Relaxed surfaces of In2BeSiN4 (I-4)

Miller indices refer to the conventional cell with roughly a = 4.5 Å, c = 8.9 Å. A slab's termination, or an adsorbate's site, needn't be the most stable one. Unless it was free, the lattice is the bulk crystal's, which may come from another functional.

A (102) slab (7 Be, 14 In, 28 N and 7 Si atoms), relaxed in r2SCAN with the first 24 atoms held:
56
Lattice="4.596 0 0 0 12.6186 0 0 0 24.2275" pbc="T T F"
N 3.429 11.074 10.319
N 3.769 1.406 10.546
Si 0 2.961 10.549
In 0 6.116 10.549
In 0 9.271 10.549
Be 0 12.425 10.549
N 3.125 7.689 10.57
N 3.465 4.295 10.76
N 1.131 3.091 11.893
In 2.298 1.287 12.123
Be 2.298 4.442 12.123
N 1.471 6.041 12.12
Si 2.298 7.597 12.123
In 2.298 10.751 12.123
N 0.827 12.325 12.145
N 1.167 8.931 12.334
N 3.429 7.726 13.467
In 0 2.768 13.698
N 3.125 4.341 13.719
In 0 5.923 13.698
Be 0 9.077 13.698
N 3.769 10.676 13.695
Si 0 12.232 13.698
N 3.465 0.947 13.909
N 3.561 1.885 7.202
In 4.455 0.072 7.446
N 3.857 4.725 7.446
N 3.194 11.01 7.412
In 4.457 9.359 7.478
N 3.426 7.596 7.556
Be 4.396 3.188 7.693
Si 4.401 6.257 7.709
N 1.168 6.472 8.731
In 2.313 1.491 8.892
In 2.279 4.633 8.88
Be 2.276 7.812 8.914
N 1.471 9.386 8.911
Si 2.32 10.943 8.93
N 0.866 3.064 9.024
N 1.199 12.274 9.114
N 1.135 12.375 15.078
Be 2.303 1.131 15.32
N 1.454 2.702 15.337
Si 2.305 4.252 15.317
N 0.957 8.987 15.261
In 2.312 10.621 15.294
In 2.3 7.333 15.366
N 1.156 5.578 15.467
Be 4.425 5.768 16.505
Si 4.425 8.843 16.527
N 3.432 4.488 16.58
In 4.39 2.682 16.781
N 3.889 7.309 16.796
In 4.457 12.155 16.839
N 3.1 1.054 16.925
N 3.626 10.229 17.015

A (112) slab (4 Be, 8 In, 16 N and 4 Si atoms), relaxed in r2SCAN with the first 12 atoms held:
32
Lattice="5.4079 0 0 0 6.4997 0 0 0 24.6949" pbc="T T F"
In 1.502 0 10.581
In 4.206 1.625 10.581
Si 1.502 3.25 10.581
Be 4.206 4.875 10.581
N 1.523 3.035 12.33
N 4.233 5.115 12.365
N 1.235 0.215 12.714
N 3.974 1.385 12.709
Si 4.957 0 13.179
Be 2.253 1.625 13.179
In 4.957 3.25 13.179
In 2.253 4.875 13.179
N 2.89 5.062 7.237
N 5.153 0.372 7.612
N 2.455 1.301 7.625
In 0.856 5.172 7.841
Si 3.526 0.02 8.026
In 3.223 3.165 7.959
Be 0.924 1.327 8.197
N 0.771 1.879 9.791
N 3.492 6.269 9.809
N 0.515 4.621 10.015
N 3.188 3.455 10.142
N 2.222 1.947 14.702
N 4.989 6.336 15.013
N 4.651 3.459 15.462
N 1.993 4.682 15.461
Be 0.264 4.84 15.493
Si 2.903 3.116 15.785
In 2.989 0.197 15.891
In 0.498 1.754 16.01
N 2.481 2.061 17.208

A (103) slab (10 Be, 20 In, 40 N and 10 Si atoms), relaxed in r2SCAN with the first 30 atoms held:
80
Lattice="8.4553 0 0 2.4982 8.846 0 0 0 26.5473" pbc="T T F"
N 5.674 1.645 11.139
N 6.923 6.068 11.139
Si 6.918 0.434 11.443
Si 8.167 4.857 11.443
N 8.445 1.178 11.908
N 9.694 5.601 11.908
In 2.69 4.016 12.053
In 3.939 8.439 12.053
N 3.322 0.59 12.378
N 4.571 5.013 12.378
In 5.669 3.175 12.663
In 6.918 7.598 12.663
N 7.731 3.805 12.786
N 8.98 8.228 12.786
Be 8.647 2.334 13.274
Be 9.896 6.757 13.274
N 1.927 2.703 13.58
N 3.176 7.126 13.58
Si 3.17 1.493 13.884
Si 4.42 5.916 13.884
N 4.698 2.237 14.349
N 5.947 6.66 14.349
In 6.149 0.651 14.494
In 7.398 5.074 14.494
N 8.03 1.649 14.82
N 9.279 6.072 14.82
In 1.921 4.233 15.105
In 3.17 8.656 15.105
N 2.735 0.44 15.228
N 3.984 4.863 15.228
In 1.748 1.025 7.006
N 3.183 2.523 7.34
N 4.976 7.792 7.427
In 5.7 5.806 7.624
In 4.716 1.134 7.834
N 6.757 1.408 7.951
N 7.762 5.887 7.989
Be 8.829 4.828 8.636
N 2.008 4.883 8.632
Si 3.212 3.668 8.732
Be 7.666 0.358 8.783
N 4.845 4.284 8.789
N 0.874 0.536 8.881
Si 4.724 8.247 9.1
In 6.387 2.965 9.432
In 7.675 7.355 9.511
N 3.754 0.123 9.571
N 8.236 3.915 9.959
N 9.568 8.259 10.008
In 2.261 6.419 10.069
In 0.987 2.177 10.249
N 3.046 2.764 10.306
N 4.308 7.084 10.349
Be 3.968 1.285 10.847
Be 5.254 5.874 11.067
Be 4.936 3.379 15.672
Be 6.169 7.812 15.663
N 6.63 3.788 16.047
N 7.877 8.163 16.008
Si 7.84 2.569 16.324
Si 9.101 6.947 16.343
N 0.931 3.272 16.796
N 10.63 7.727 16.766
In 2.376 1.732 17.017
In 3.613 6.168 17.019
N 4.33 2.529 17.209
N 5.539 7.024 17.268
N 8.793 5.856 17.623
In 5.443 0.69 17.672
N 7.452 1.471 17.687
In 6.792 5.329 17.712
Be 8.479 0.142 17.809
Be 1.342 4.585 17.81
N 1.529 0.281 18.378
Si 4.278 3.735 18.395
N 2.902 4.668 18.36
Si 5.438 8.243 18.466
N 5.709 4.155 19.171
N 6.808 8.754 19.222
In 7.2 2.648 19.585
